Relaxed structures: P-4m2 AlInAs2(112) [zincblende (110)] on Fd-3m MgAl2O4(110)

1 cell of AlInAs2(112) on 1 of MgAl2O4(110), with [1-10] along [1-10]; the film is strained by −2.6% and −3.0% in the plane and +2.1% along its normal. The learned potential PET-MAD placed the film on the substrate, for up to three pairs of terminations. DFT then relaxed up to 6 Å on each side of the interface, with the rest of the substrate held and the rest of the film rigid, and the same atoms of each slab alone.

The strained slab of P-4m2 AlInAs2(112) [zincblende (110)] alone (11 Al, 22 As and 11 In atoms), relaxed in r2SCAN+rVV10:
44
Lattice="5.7005 0 0 0 8.0617 0 0 0 35.84" pbc="T T F"
As 0.467 2.892 6.944
As 0.249 6.714 7.135
In 1.633 0.739 7.728
Al 1.583 4.834 7.801
In 4.931 2.783 9.287
As 3.413 4.88 9.377
Al 4.893 6.812 9.36
As 3.431 0.687 9.574
As 0.553 6.887 11.438
Al 2.012 0.769 11.584
As 0.514 2.685 11.604
In 2.03 4.771 11.589
As 3.42 0.835 13.581
Al 4.883 2.765 13.677
In 4.905 6.794 13.675
As 3.417 4.693 13.771
As 0.57 2.836 15.703
In 2.055 0.733 15.797
Al 2.033 4.765 15.799
As 0.567 6.693 15.893
As 3.42 4.836 17.825
In 4.905 2.733 17.919
Al 4.883 6.766 17.921
As 3.417 0.632 18.015
As 0.57 6.837 19.947
Al 2.033 0.705 20.043
In 2.055 4.733 20.041
As 0.567 2.632 20.137
As 3.42 0.775 22.069
Al 4.883 2.705 22.165
In 4.905 6.734 22.163
As 3.417 4.633 22.259
As 0.521 2.774 24.222
In 2.037 0.688 24.252
Al 2.004 4.699 24.251
As 0.549 6.643 24.401
As 3.439 4.772 26.247
As 3.397 0.582 26.476
In 4.93 2.666 26.539
Al 4.879 6.721 26.474
Al 1.566 0.628 28.053
In 1.632 4.716 28.074
As 0.249 6.794 28.684
As 0.458 2.582 28.893
